Relaxed structures: P63/mmc InSe(0001) on R-3m GaGeTe(0001)

1 cell of InSe(0001) on 1 of GaGeTe(0001), with [1-210] along [1-210]; the film is strained by +0.7% and +0.7% in the plane and −0.4% along its normal. The learned potential PET-MAD placed the film on the substrate, for up to three pairs of terminations. DFT then relaxed up to 6 Å on each side of the interface, with the rest of the substrate held and the rest of the film rigid, and the same atoms of each slab alone.

The interface (4 Ga, 4 Ge, 6 In, 6 Se and 4 Te atoms), relaxed in r2SCAN+rVV10:
24
Lattice="4.0539 0 0 -2.0269 3.5107 0 0 0 60.48" pbc="T T F"
Te 0.008 0.002 7.626
Ga 2.033 1.173 8.883
Ge 2.028 1.17 11.306
Ge 0 2.341 12.118
Ga 0 2.341 14.542
Te 0 0 15.802
Te 0 2.341 19.368
Ga 0 0 20.628
Ge 0 0 23.053
Ge 2.026 1.171 23.847
Ga 2.027 1.169 26.271
Te 0 2.339 27.524
Se -2.014 3.495 30.725
In 2.041 1.154 31.974
In 2.041 1.153 34.761
Se -2.013 3.494 36.008
Se 2.04 1.155 39.135
In -2.014 3.495 40.389
In -2.015 3.493 43.182
Se 2.039 1.152 44.434
Se -2.014 3.493 47.561
In 2.04 1.153 48.814
In 2.035 1.162 51.614
Se -2.017 3.502 52.868

The strained slab of P63/mmc InSe(0001) alone (6 In and 6 Se atoms), relaxed in r2SCAN+rVV10:
12
Lattice="4.0539 0 0 -2.0269 3.5107 0 0 0 35.84" pbc="T T F"
Se -2.004 3.489 6.84
In 2.051 1.147 8.095
In 2.041 1.152 10.89
Se -2.012 3.493 12.141
Se 2.041 1.154 15.268
In -2.013 3.495 16.521
In -2.014 3.492 19.315
Se 2.04 1.151 20.566
Se -2.014 3.493 23.693
In 2.04 1.152 24.947
In 2.036 1.161 27.746
Se -2.016 3.501 29
